Relaxed point defects in TiSe3TeLi3Na (Pnma)

Each is one defect in a periodic cell, named by the atoms that it adds and removes. Nearby atoms may have rearranged, and its site needn't be the most stable one. Unless it was free, the lattice is the bulk crystal's, which may come from another functional.

One interstitial Te atom (Li24Na8Se24Te9Ti8, charge -1, atomic moments summing to 0.7 μB), loosely relaxed in r2SCAN+rVV10:
73
Lattice="0 8.693 -7.0482 0 8.693 7.0482 14.6208 0 0" pbc="T T T"
Na 7.375 8.719 -6.946
Li 11.84 8.592 -6.241
Se 2.313 8.863 -5.423
Te 6.195 10.869 -5.2
Se 6.077 6.536 -4.987
Se 9.769 8.671 -4.72
Li 8.627 6.44 -4.485
Li 4.669 8.666 -4.453
Ti 8.787 10.879 -4.454
Na 14.568 8.661 -3.583
Na 0.063 4.386 -3.544
Li 9.956 4.19 -2.57
Ti 6.043 6.506 -2.599
Li 6.091 10.87 -2.45
Li 9.953 8.773 -2.258
Li 9.944 12.989 -2.292
Se 8.581 10.877 -1.977
Se 4.949 4.516 -1.903
Se 5.028 8.533 -1.886
Se 5.025 13.205 -1.888
Se 12.382 4.614 -1.787
Te 1.294 6.558 -1.775
Te 1.304 15.168 -1.785
Te 8.518 6.437 -1.702
Se 12.373 8.57 -1.587
Se 12.368 13.151 -1.599
Se 1.22 2.171 -1.501
Se 1.277 10.861 -1.469
Li 13.179 2.165 -1.108
Li 13.35 10.863 -1.004
Li 2.631 4.274 -0.94
Ti 13.417 6.547 -0.925
Li 2.703 8.775 -0.935
Li 2.702 12.95 -0.936
Ti 13.425 15.167 -0.934
Te 9.934 2.079 -0.212
Na 7.345 8.696 -0.037
Na 7.341 13.042 -0.041
Na 7.384 4.339 0.107
Li 11.793 4.394 0.793
Ti 1.246 2.169 0.883
Ti 1.297 10.862 0.913
Li 1.338 6.506 1.028
Li 12.01 8.592 0.977
Li 12.017 13.128 0.967
Li 1.346 15.221 1.02
Se 13.397 6.461 1.456
Se 13.412 15.248 1.452
Se 2.31 4.168 1.629
Se 2.332 8.84 1.629
Te 5.973 10.87 1.597
Se 2.331 12.886 1.628
Te 13.384 2.164 1.698
Te 13.432 10.86 1.786
Se 9.659 12.926 1.83
Se 9.656 8.833 1.854
Se 6.075 6.51 2.066
Se 9.721 4.399 2.295
Ti 8.536 10.885 2.381
Li 4.671 8.603 2.545
Li 4.67 13.138 2.544
Li 4.668 4.38 2.595
Li 8.618 6.629 2.58
Na 14.567 4.364 3.464
Na 0.069 8.651 3.508
Li 5.657 10.873 4.386
Ti 6.041 6.541 4.454
Li 9.938 8.877 4.505
Se 8.144 10.929 4.682
Se 4.953 8.537 5.145
Se 12.393 8.404 5.259
Te 8.514 6.617 5.356
Li 2.633 8.763 6.105

One interstitial Li atom (Li25Na8Se24Te8Ti8, charge +1), loosely relaxed in r2SCAN+rVV10:
73
Lattice="0 8.693 -7.0482 0 8.693 7.0482 14.6208 0 0" pbc="T T T"
Li 12.066 8.51 -5.952
Se 2.299 8.856 -5.393
Se 9.631 8.925 -5.276
Te 13.37 10.862 -5.283
Se 6.06 6.519 -5.023
Li 8.62 6.514 -4.616
Li 4.627 8.615 -4.458
Ti 8.504 10.868 -4.445
Na 0.056 8.723 -3.467
Na 0.056 13.007 -3.466
Li 10.024 4.361 -2.631
Ti 6.061 6.533 -2.636
Li 10.012 8.786 -2.632
Li 10.012 12.946 -2.632
Li 5.952 10.865 -2.504
Se 8.543 10.866 -2.087
Se 5.027 4.522 -1.892
Se 5.007 8.532 -1.896
Se 5.007 13.198 -1.897
Te 8.562 6.563 -1.806
Te 1.219 6.493 -1.738
Se 12.326 8.511 -1.659
Se 12.326 13.219 -1.66
Te 1.221 15.238 -1.739
Se 1.311 2.171 -1.461
Se 12.285 4.449 -1.503
Se 1.264 10.865 -1.478
Li 13.318 10.864 -1.051
Li 13.429 2.172 -1.048
Li 2.7 4.287 -0.909
Ti 13.358 6.51 -0.883
Li 2.671 8.75 -0.931
Li 2.671 12.981 -0.93
Ti 13.355 15.223 -0.885
Li 10.427 2.173 0.021
Na 7.251 4.437 0.005
Na 7.296 8.703 0.019
Na 7.298 13.028 0.018
Na 7.25 17.294 0.005
Ti 1.272 2.172 0.919
Li 11.967 8.661 0.904
Ti 1.28 10.865 0.908
Li 11.969 13.07 0.903
Li 12.07 4.527 1.097
Li 1.342 6.534 1.064
Li 1.342 15.198 1.063
Se 13.409 6.6 1.5
Se 13.41 15.134 1.498
Se 2.325 8.861 1.64
Se 2.324 12.87 1.641
Te 6.048 2.172 1.72
Se 2.297 4.181 1.656
Se 9.634 4.116 1.772
Te 6.132 10.863 1.845
Te 13.397 10.864 1.755
Se 9.64 8.855 1.873
Se 9.643 12.88 1.872
Se 6.059 6.517 2.026
Li 8.62 6.524 2.431
Li 4.626 4.422 2.59
Li 4.647 8.631 2.596
Ti 8.641 10.868 2.634
Li 4.647 13.098 2.595
Na 0.004 8.721 3.546
Na 0.003 13.012 3.545
Ti 6.059 6.504 4.412
Li 10.02 8.679 4.418
Li 6.05 10.866 4.655
Se 8.69 10.867 5.054
Te 8.559 6.477 5.237
Se 5.028 8.515 5.157
Se 12.283 8.589 5.545
Li 2.702 8.75 6.139

One interstitial Ti atom (Li24Na8Se24Te8Ti9, charge +4), loosely relaxed in r2SCAN+rVV10:
73
Lattice="0 8.693 -7.0482 0 8.693 7.0482 14.6208 0 0" pbc="T T T"
Li 12.104 8.426 -5.586
Se 9.683 9.047 -5.537
Se 2.246 8.871 -5.353
Se 6.038 6.518 -5.067
Li 8.551 6.396 -4.632
Ti 8.44 10.865 -4.553
Li 4.596 8.609 -4.494
Na 0.073 8.724 -3.401
Na 0.073 13.002 -3.4
Ti 6.033 6.567 -2.675
Li 10.006 4.453 -2.644
Li 9.992 8.817 -2.603
Li 5.888 10.865 -2.598
Li 9.989 12.914 -2.61
Se 8.503 10.866 -2.206
Se 4.977 13.166 -1.951
Se 4.982 4.573 -1.905
Se 4.977 8.563 -1.95
Te 8.556 6.614 -1.842
Te 1.088 6.411 -1.707
Se 12.297 8.403 -1.681
Se 12.295 13.333 -1.69
Se 1.199 10.864 -1.581
Se 1.415 2.172 -1.47
Li 13.615 2.176 -1.183
Se 12.069 4.18 -1.231
Li 13.269 10.867 -1.084
Li 2.643 8.743 -1.033
Li 2.643 12.988 -1.039
Li 2.726 4.324 -0.843
Ti 13.259 6.411 -0.818
Ti 13.259 15.324 -0.828
Ti 10.805 2.173 -0.115
Na 7.139 4.571 0.004
Na 7.197 8.721 0.02
Na 7.198 13.014 0.019
Na 7.139 17.155 0.004
Ti 1.275 10.868 0.809
Ti 1.255 2.171 0.909
Li 11.957 8.704 0.875
Li 11.955 13.035 0.868
Li 1.363 6.534 1.076
Li 1.363 15.198 1.062
Se 9.684 3.991 1.515
Li 12.105 4.613 1.473
Se 13.414 6.678 1.525
Se 2.356 8.875 1.524
Se 2.356 12.863 1.518
Se 13.418 15.057 1.515
Te 5.999 2.171 1.581
Se 2.246 4.162 1.698
Te 13.4 10.871 1.741
Te 13.26 2.173 1.76
Se 9.66 8.883 1.877
Se 9.661 12.856 1.876
Se 6.035 6.519 1.977
Te 6.19 10.87 1.998
Li 8.549 6.646 2.41
Li 4.597 4.427 2.553
Li 4.621 8.621 2.582
Li 4.619 13.114 2.582
Ti 8.69 10.87 2.7
Na 0.169 8.787 3.44
Na 0.172 12.949 3.442
Ti 6.031 6.471 4.37
Li 10.001 8.591 4.404
Li 5.864 10.866 4.812
Se 4.984 8.465 5.143
Te 8.557 6.426 5.199
Se 8.909 10.87 5.233
Te 1.088 6.63 5.33
Se 12.068 8.864 5.81
Li 2.726 8.714 6.202

One interstitial Ti atom (Li24Na8Se24Te8Ti9, charge +3, atomic moments summing to 0.9 μB), loosely relaxed in r2SCAN+rVV10:
73
Lattice="0 8.693 -7.0482 0 8.693 7.0482 14.6208 0 0" pbc="T T T"
Li 12.109 8.423 -5.702
Se 9.68 8.99 -5.461
Se 2.244 8.867 -5.355
Te 13.25 10.861 -5.258
Se 6.041 6.515 -5.067
Li 8.568 6.423 -4.634
Ti 8.458 10.866 -4.562
Li 4.6 8.612 -4.507
Na 0.047 8.699 -3.421
Na 0.048 13.029 -3.419
Ti 6.028 6.565 -2.675
Li 10.031 4.45 -2.618
Li 9.998 8.815 -2.64
Li 5.9 10.865 -2.614
Li 9.996 12.917 -2.642
Se 8.503 10.866 -2.207
Se 4.972 8.567 -1.954
Se 4.973 13.163 -1.955
Se 4.986 4.567 -1.901
Te 8.545 6.618 -1.845
Te 1.124 6.429 -1.716
Se 12.288 8.42 -1.672
Se 12.287 13.314 -1.678
Se 1.204 10.864 -1.574
Se 1.377 2.173 -1.45
Se 12.142 4.249 -1.285
Li 13.552 2.173 -1.116
Li 13.269 10.866 -1.093
Li 2.629 8.738 -1.023
Li 2.628 12.995 -1.029
Li 2.707 4.315 -0.854
Ti 13.276 6.422 -0.83
Ti 13.276 15.312 -0.838
Ti 10.729 2.174 -0.027
Na 7.174 4.556 -0.005
Na 7.221 8.734 0.005
Na 7.222 13 0.004
Na 7.172 17.174 -0.004
Ti 1.269 10.867 0.817
Ti 1.238 2.171 0.926
Li 11.965 8.688 0.884
Li 11.965 13.048 0.878
Li 1.35 6.543 1.066
Li 1.352 15.19 1.055
Li 12.113 4.613 1.356
Se 13.423 6.668 1.529
Se 2.34 8.875 1.547
Se 2.342 12.862 1.542
Se 13.426 15.068 1.521
Te 6.005 2.174 1.581
Se 9.683 4.048 1.589
Se 2.243 4.167 1.696
Te 13.397 10.869 1.726
Se 9.663 8.877 1.891
Se 9.664 12.861 1.89
Se 6.039 6.522 1.979
Te 6.187 10.868 1.978
Li 8.568 6.619 2.41
Li 4.6 4.426 2.541
Li 4.619 8.627 2.582
Li 4.618 13.106 2.583
Ti 8.694 10.869 2.715
Na 0.106 8.784 3.487
Na 0.111 12.96 3.484
Ti 6.029 6.472 4.37
Li 10.025 8.594 4.43
Li 5.914 10.866 4.799
Se 4.988 8.471 5.146
Te 8.547 6.423 5.199
Se 8.858 10.87 5.23
Te 1.123 6.614 5.322
Se 12.14 8.792 5.758
Li 2.707 8.725 6.191

Se in place of one Na atom (Li24Na7Se25Te8Ti8, charge +1), loosely relaxed in r2SCAN+rVV10:
72
Lattice="0 8.693 -7.0482 0 8.693 7.0482 14.6208 0 0" pbc="T T T"
Li 11.814 8.462 -6.291
Te 6.013 10.868 -5.281
Se 2.129 8.888 -5.208
Se 9.583 8.883 -5.21
Te 13.379 10.7 -5.217
Se 6.049 6.538 -4.995
Li 8.63 6.52 -4.611
Ti 8.512 10.872 -4.458
Li 4.615 8.618 -4.4
Na 14.378 4.475 -3.605
Se 14.411 8.771 -3.467
Na 0.287 12.873 -3.383
Li 9.92 8.769 -2.689
Li 10.009 4.258 -2.609
Ti 6.082 6.521 -2.617
Li 9.968 12.957 -2.63
Li 5.97 10.866 -2.462
Se 8.552 10.857 -2.078
Se 5.021 4.525 -1.881
Se 5.019 8.51 -1.867
Se 12.416 8.511 -1.865
Se 12.396 13.016 -1.887
Se 5.007 13.209 -1.872
Te 8.59 6.518 -1.786
Te 1.167 6.699 -1.815
Te 8.559 15.203 -1.763
Te 1.214 15.211 -1.679
Se 12.345 4.389 -1.478
Se 1.235 2.11 -1.446
Se 1.574 11.067 -1.281
Li 13.27 1.973 -1.102
Li 2.676 4.234 -1.064
Li 13.615 10.814 -1.115
Ti 13.281 15.078 -1.048
Ti 13.342 6.456 -0.893
Li 2.789 8.882 -0.777
Li 2.825 13.199 -0.61
Na 7.282 4.367 -0.004
Na 7.304 8.675 -0.004
Na 7.31 13.04 -0.007
Li 11.817 12.873 0.63
Ti 1.259 2.214 0.907
Li 11.955 8.71 1.045
Li 11.905 4.488 1.102
Li 1.33 6.674 1.09
Ti 1.372 10.979 1.054
Li 1.041 15.254 1.133
Se 13.083 14.999 1.287
Se 2.27 4.271 1.519
Se 13.363 6.586 1.454
Te 13.433 10.868 1.704
Se 9.598 8.847 1.836
Se 2.355 8.912 1.756
Te 6.065 10.876 1.759
Se 9.562 4.185 1.862
Se 9.616 12.868 1.87
Se 2.244 13.04 1.904
Se 6.041 6.524 2.07
Li 8.599 6.525 2.479
Li 4.604 4.437 2.614
Li 4.685 8.642 2.647
Ti 8.559 10.866 2.588
Li 4.665 13.12 2.611
Na 0.042 8.698 3.554
Li 9.928 8.747 4.404
Ti 6.047 6.524 4.455
Li 5.997 10.864 4.568
Se 8.565 10.867 4.969
Se 4.997 8.534 5.207
Se 12.271 8.431 5.27
Li 2.671 8.687 6.182
Na 7.3 8.708 7.027

Se in place of one Na atom (Li24Na7Se25Te8Ti8, charge +3), loosely relaxed in r2SCAN+rVV10:
72
Lattice="0 8.693 -7.0482 0 8.693 7.0482 14.6208 0 0" pbc="T T T"
Li 11.789 8.505 -6.126
Se 9.552 8.868 -5.191
Se 2.157 8.892 -5.144
Te 13.36 10.759 -5.085
Se 6.029 6.528 -4.989
Li 8.601 6.509 -4.596
Li 4.706 8.637 -4.373
Ti 8.521 10.881 -4.44
Se 14.514 8.707 -3.533
Li 9.872 8.755 -2.681
Li 9.953 4.247 -2.618
Ti 6.081 6.513 -2.61
Li 9.941 12.987 -2.586
Li 6.004 10.871 -2.452
Se 8.578 10.864 -2.06
Se 12.463 8.491 -1.95
Se 5.014 4.514 -1.897
Te 1.238 6.6 -1.949
Se 5.049 8.523 -1.858
Se 5.03 13.199 -1.874
Te 8.594 6.505 -1.764
Te 1.281 15.248 -1.669
Te 8.532 15.23 -1.744
Se 12.363 4.408 -1.638
Se 1.234 10.901 -1.561
Se 12.328 13.292 -1.623
Se 1.238 2.15 -1.358
Li 13.287 10.955 -1.126
Li 13.28 2.086 -1.021
Ti 13.393 6.424 -0.992
Li 2.782 8.853 -0.964
Li 2.8 4.171 -0.895
Li 2.767 13.012 -0.921
Ti 13.409 15.252 -0.861
Na 7.258 0.024 -0.007
Na 7.304 4.356 -0.001
Na 7.317 8.655 0.024
Na 7.311 13.034 0.005
Li 11.767 4.57 0.873
Ti 1.216 10.826 0.851
Li 11.84 13.055 0.927
Ti 1.255 2.242 0.989
Li 1.351 6.595 0.999
Li 11.899 8.602 0.996
Li 1.332 15.135 1.144
Se 13.389 6.524 1.359
Se 2.256 4.264 1.642
Se 2.298 8.854 1.572
Se 2.285 12.787 1.622
Se 13.37 15.174 1.557
Te 13.34 10.825 1.676
Te 6.016 2.196 1.766
Te 6.066 10.85 1.758
Se 9.587 4.192 1.902
Se 9.618 8.833 1.885
Se 9.579 12.873 1.884
Se 6.038 6.529 2.074
Li 8.595 6.529 2.503
Li 4.648 4.443 2.63
Li 4.64 8.63 2.609
Ti 8.557 10.852 2.61
Li 4.664 13.1 2.589
Na 0.049 8.719 3.548
Na 14.612 12.947 3.479
Na 0.041 4.426 3.584
Ti 6.036 6.533 4.452
Li 9.951 8.76 4.459
Li 5.989 10.857 4.561
Se 8.552 10.859 4.99
Se 4.966 8.542 5.177
Se 12.325 8.53 5.452
Li 2.721 8.755 6.209

Se in place of one Na atom (Li24Na7Se25Te8Ti8, charge -1), loosely relaxed in r2SCAN+rVV10:
72
Lattice="0 8.693 -7.0482 0 8.693 7.0482 14.6208 0 0" pbc="T T T"
Li 11.928 8.66 -6.213
Se 2.408 8.916 -5.53
Se 9.59 8.89 -5.216
Te 13.447 10.762 -5.243
Se 6.085 6.536 -5.046
Li 8.66 6.528 -4.627
Li 4.65 8.634 -4.492
Ti 8.559 10.902 -4.492
Na 14.502 4.466 -3.5
Se 0.099 7.374 -3.057
Ti 6.08 6.535 -2.662
Li 9.934 8.808 -2.653
Li 9.978 12.965 -2.659
Li 10.055 4.296 -2.627
Li 5.959 10.887 -2.537
Se 8.513 10.903 -2.109
Se 5.088 4.501 -1.936
Se 5.035 8.538 -1.919
Se 12.331 13.098 -1.858
Se 4.965 13.216 -1.914
Te 8.561 6.531 -1.83
Te 1.153 15.233 -1.737
Se 12.319 4.617 -1.561
Se 1.156 2.107 -1.541
Se 1.413 10.952 -1.365
Te 1.608 6.369 -1.288
Se 11.997 8.595 -1.341
Li 13.431 10.718 -1.197
Li 2.789 3.952 -1.126
Ti 13.216 15.177 -1.078
Li 13.247 2.226 -1.011
Ti 13.41 6.695 -1.005
Li 2.761 8.842 -0.752
Li 2.661 13.134 -0.792
Na 7.347 8.732 -0.06
Na 7.355 4.355 -0.042
Na 7.29 13.04 -0.036
Li 11.842 12.941 0.649
Ti 1.255 2.158 0.862
Li 12.125 4.462 1.008
Ti 1.297 11.006 0.995
Li 11.958 8.562 1.148
Se 13.015 15.103 1.246
Li 1.004 15.431 1.239
Li 1.319 6.695 1.437
Se 2.339 4.228 1.454
Se 13.463 6.58 1.503
Te 6.067 2.204 1.713
Te 6.063 10.887 1.748
Te 13.389 10.92 1.711
Se 2.228 13.081 1.747
Se 9.647 4.192 1.826
Se 2.355 9.026 1.816
Se 9.602 12.864 1.846
Se 9.554 8.857 1.907
Se 6.061 6.519 2.028
Li 4.597 4.425 2.548
Li 8.627 6.497 2.459
Li 4.696 8.639 2.59
Ti 8.552 10.88 2.608
Li 4.615 13.147 2.554
Na 0.106 4.327 3.451
Na 14.559 8.737 3.53
Ti 6.043 6.514 4.412
Li 9.91 8.772 4.46
Li 6.014 10.855 4.55
Se 8.561 10.904 4.991
Se 5.015 8.527 5.147
Te 8.538 6.499 5.261
Se 12.241 8.578 5.315
Li 2.629 8.753 6.037
Na 7.303 8.681 7.027

Se in place of one Na atom (Li24Na7Se25Te8Ti8, charge +2, atomic moments summing to 0.6 μB), loosely relaxed in r2SCAN+rVV10:
72
Lattice="0 8.693 -7.0482 0 8.693 7.0482 14.6208 0 0" pbc="T T T"
Li 11.823 8.488 -6.163
Te 6.013 10.875 -5.271
Se 2.141 8.881 -5.161
Se 9.575 8.875 -5.193
Te 13.388 10.747 -5.12
Se 6.036 6.534 -4.99
Li 8.611 6.515 -4.604
Li 4.675 8.628 -4.379
Ti 8.522 10.874 -4.434
Se 14.517 8.722 -3.52
Na 0.095 13.077 -3.451
Li 9.897 8.758 -2.679
Li 9.957 4.254 -2.619
Ti 6.082 6.517 -2.612
Li 9.928 12.986 -2.586
Li 5.997 10.867 -2.444
Se 8.571 10.853 -2.053
Se 5.027 4.512 -1.891
Te 1.211 6.624 -1.918
Se 5.035 8.513 -1.857
Se 12.463 8.514 -1.922
Se 5.02 13.2 -1.869
Te 8.588 6.512 -1.774
Se 12.331 13.191 -1.732
Te 1.245 15.241 -1.672
Te 8.534 15.226 -1.741
Se 12.353 4.401 -1.605
Se 1.347 10.981 -1.458
Se 1.243 2.152 -1.375
Li 13.396 10.932 -1.107
Li 13.281 2.045 -1.035
Ti 13.369 6.434 -0.975
Li 2.776 4.204 -0.933
Li 2.768 8.878 -0.915
Ti 13.344 15.181 -0.933
Li 2.772 13.072 -0.818
Na 7.277 0.033 -0.008
Na 7.308 4.35 0.004
Na 7.31 8.65 0.029
Na 7.31 13.034 0.008
Li 11.833 13 0.817
Li 11.791 4.528 0.915
Ti 1.276 10.89 0.925
Ti 1.262 2.237 0.973
Li 1.34 6.626 1.015
Li 11.919 8.647 0.973
Li 1.222 15.161 1.125
Se 13.369 6.531 1.372
Se 13.263 15.089 1.449
Se 2.266 4.272 1.608
Se 2.313 8.872 1.629
Te 13.37 10.833 1.683
Se 2.286 12.882 1.727
Te 6.069 10.853 1.76
Se 9.574 4.193 1.902
Se 9.618 8.832 1.87
Se 9.591 12.872 1.882
Se 6.038 6.524 2.078
Li 8.592 6.533 2.507
Li 4.646 4.435 2.632
Li 4.651 8.632 2.619
Ti 8.561 10.852 2.601
Li 4.68 13.097 2.594
Na 0.034 8.708 3.546
Na 14.542 12.995 3.457
Li 9.949 8.752 4.446
Ti 6.04 6.532 4.461
Li 6.001 10.855 4.562
Se 8.562 10.861 4.983
Se 4.977 8.547 5.191
Se 12.306 8.5 5.4
Li 2.697 8.726 6.18

Se in place of one Li atom (Li23Na8Se25Te8Ti8, charge +1), loosely relaxed in r2SCAN+rVV10:
72
Lattice="0 8.693 -7.0482 0 8.693 7.0482 14.6208 0 0" pbc="T T T"
Na 7.26 8.683 -7.031
Li 11.937 8.639 -6.07
Se 2.295 8.88 -5.404
Se 9.582 8.849 -5.193
Te 13.369 10.868 -5.228
Se 6.05 6.498 -5.004
Li 8.609 6.516 -4.573
Li 4.639 8.611 -4.451
Ti 8.537 10.868 -4.473
Na 0.118 8.902 -3.322
Na 0.117 12.829 -3.322
Li 9.965 4.264 -2.564
Ti 6.058 6.491 -2.621
Li 9.816 8.745 -2.646
Li 9.817 12.989 -2.646
Li 5.963 10.866 -2.497
Se 8.526 10.868 -2.085
Se 4.991 4.499 -1.876
Se 5.066 8.516 -1.896
Se 5.065 13.216 -1.897
Te 1.267 6.522 -1.753
Te 8.549 6.491 -1.758
Se 12.174 8.281 -1.764
Se 12.174 13.454 -1.76
Te 1.269 15.213 -1.756
Se 12.35 4.452 -1.64
Se 1.193 2.172 -1.49
Se 1.767 10.864 -1.519
Se 12.533 10.866 -1.164
Li 13.298 2.174 -0.959
Li 2.672 4.242 -0.93
Ti 13.427 6.423 -0.891
Ti 13.426 15.313 -0.889
Li 2.837 8.624 -0.829
Li 2.835 13.107 -0.831
Na 7.261 4.358 0.017
Na 7.313 8.684 0.014
Na 7.313 13.045 0.012
Li 11.794 8.437 0.847
Ti 1.473 10.864 0.777
Li 11.795 13.294 0.848
Ti 1.234 2.173 0.907
Li 11.937 4.4 0.974
Li 1.341 6.477 1.079
Li 1.341 15.256 1.079
Te 13.359 10.867 1.234
Se 13.386 6.523 1.477
Se 13.385 15.207 1.48
Se 2.293 4.159 1.645
Se 2.287 8.842 1.707
Se 2.287 12.888 1.704
Te 6.026 2.175 1.753
Te 6.071 10.865 1.772
Se 9.583 4.193 1.855
Se 9.61 8.856 1.914
Se 9.61 12.876 1.914
Se 6.05 6.537 2.044
Li 8.609 6.523 2.477
Li 4.637 4.429 2.598
Li 4.659 8.637 2.62
Ti 8.558 10.866 2.634
Li 4.658 13.093 2.62
Na 14.588 8.653 3.488
Na 14.596 13.08 3.49
Ti 6.058 6.546 4.427
Li 9.962 8.776 4.485
Li 5.989 10.866 4.588
Se 8.554 10.868 5.012
Se 4.993 8.537 5.172
Te 8.547 6.551 5.29
Se 12.346 8.59 5.411
Li 2.674 8.798 6.117

Se in place of one Li atom (Li23Na8Se25Te8Ti8, charge +3), loosely relaxed in r2SCAN+rVV10:
72
Lattice="0 8.693 -7.0482 0 8.693 7.0482 14.6208 0 0" pbc="T T T"
Na 7.399 8.604 -6.946
Li 11.976 8.617 -6.091
Se 2.329 8.844 -5.414
Te 13.373 10.852 -5.275
Se 9.634 8.841 -5.165
Se 6.097 6.427 -4.954
Li 8.676 6.506 -4.525
Ti 8.589 10.851 -4.475
Li 4.655 8.58 -4.445
Na 14.562 8.601 -3.594
Na -0.001 4.355 -3.501
Li 10.057 12.912 -2.651
Ti 6.133 6.529 -2.559
Li 10.032 8.765 -2.623
Li 6.039 10.805 -2.566
Li 10 4.229 -2.519
Se 8.579 10.875 -2.084
Se 5.098 8.555 -1.847
Se 5.059 13.106 -1.819
Se 5.003 4.603 -1.737
Te 1.255 6.537 -1.713
Te 8.617 6.513 -1.74
Se 12.325 8.538 -1.651
Se 12.334 4.524 -1.647
Se 12.285 13.185 -1.596
Se 1.233 2.192 -1.468
Se 1.268 10.913 -1.507
Li 2.702 8.793 -1.178
Li 13.299 10.852 -1.116
Li 13.282 2.182 -1.02
Li 2.647 13.033 -0.995
Li 2.635 4.279 -0.857
Ti 13.355 6.538 -0.907
Ti 13.327 15.197 -0.891
Na 7.486 8.872 -0.186
Na 7.438 4.294 -0.057
Na 7.473 12.926 -0.128
Ti 1.25 10.972 0.838
Ti 1.238 2.152 0.929
Li 11.984 4.413 0.915
Li 11.918 8.637 0.882
Li 11.906 13.101 0.949
Li 1.27 15.274 1.015
Li 1.237 6.345 1.055
Se 13.34 6.561 1.483
Se 2.323 8.81 1.541
Se 13.347 15.178 1.491
Se 2.29 12.929 1.581
Te 6.079 2.153 1.685
Se 2.265 4.154 1.7
Te 13.437 10.858 1.719
Se 9.638 4.165 1.857
Se 9.545 8.861 1.903
Te 5.852 11.016 1.854
Se 9.501 12.742 1.939
Se 6.094 6.334 2.088
Li 8.756 6.483 2.442
Se 4.633 8.703 2.445
Li 4.527 4.241 2.658
Ti 8.502 10.786 2.729
Li 4.379 13.373 2.842
Na 14.507 4.391 3.493
Na 14.503 8.698 3.579
Ti 6.093 6.374 4.483
Li 10.029 8.726 4.478
Li 5.957 11.019 4.848
Se 4.909 8.512 4.985
Se 8.528 10.778 5.079
Te 1.206 6.523 5.251
Te 8.542 6.495 5.263
Se 12.29 8.523 5.451
Li 2.49 8.76 6.124

Se in place of one Li atom (Li23Na8Se25Te8Ti8, charge -1), loosely relaxed in r2SCAN+rVV10:
72
Lattice="0 8.693 -7.0482 0 8.693 7.0482 14.6208 0 0" pbc="T T T"
Na 7.366 8.648 -6.97
Li 11.908 8.627 -6.121
Se 2.268 8.844 -5.425
Te 13.34 10.852 -5.278
Te 6.072 10.791 -5.212
Se 9.631 8.849 -5.07
Se 6.032 6.507 -4.968
Li 8.582 6.553 -4.528
Li 4.607 8.588 -4.451
Ti 8.551 10.854 -4.371
Na 0.005 4.403 -3.507
Na 0.036 8.713 -3.478
Na 14.616 13.004 -3.504
Li 9.98 4.313 -2.643
Ti 6.009 6.489 -2.589
Li 9.939 8.775 -2.487
Li 9.894 13.03 -2.542
Li 5.965 10.896 -2.396
Se 8.541 10.895 -2
Se 4.987 4.448 -1.896
Se 4.964 8.501 -1.869
Se 4.968 13.301 -1.934
Te 1.249 6.545 -1.672
Te 8.507 6.514 -1.741
Se 12.286 13.23 -1.668
Se 12.307 4.552 -1.615
Se 12.331 8.551 -1.617
Se 1.194 2.194 -1.48
Se 1.242 10.895 -1.475
Li 13.258 2.2 -1.036
Li 13.292 10.91 -1.037
Li 2.663 4.263 -0.908
Ti 13.368 6.548 -0.866
Li 2.668 13.024 -0.948
Ti 13.322 15.246 -0.938
Li 2.674 8.814 -0.82
Na 7.392 4.056 -0.197
Na 7.258 13.171 -0.029
Na 7.079 8.42 0.27
Ti 1.209 2.153 0.903
Li 12.002 8.686 0.943
Ti 1.217 10.961 0.918
Li 11.913 13.158 0.9
Li 11.955 4.43 0.958
Li 1.281 15.241 0.989
Li 1.38 6.577 1.162
Se 13.351 15.243 1.445
Se 13.36 6.549 1.516
Se 2.293 12.972 1.633
Se 2.257 4.136 1.652
Se 2.206 9.016 1.727
Te 6.094 10.907 1.689
Se 9.659 8.961 1.8
Te 13.334 10.957 1.768
Se 9.625 4.147 1.903
Se 9.603 12.987 1.855
Se 6.739 5.902 1.953
Se 4.743 7.188 2.121
Li 4.628 4.474 2.531
Ti 8.551 10.949 2.52
Li 9.062 6.628 2.551
Li 4.637 13.076 2.589
Na 14.559 8.774 3.543
Ti 5.915 6.659 4.293
Li 9.935 8.825 4.41
Li 5.92 10.709 4.456
Se 8.54 10.896 4.911
Te 1.188 6.556 5.247
Te 8.512 6.606 5.231
Se 12.266 8.567 5.404
Se 5.05 8.549 5.46
Li 2.661 8.795 6.07
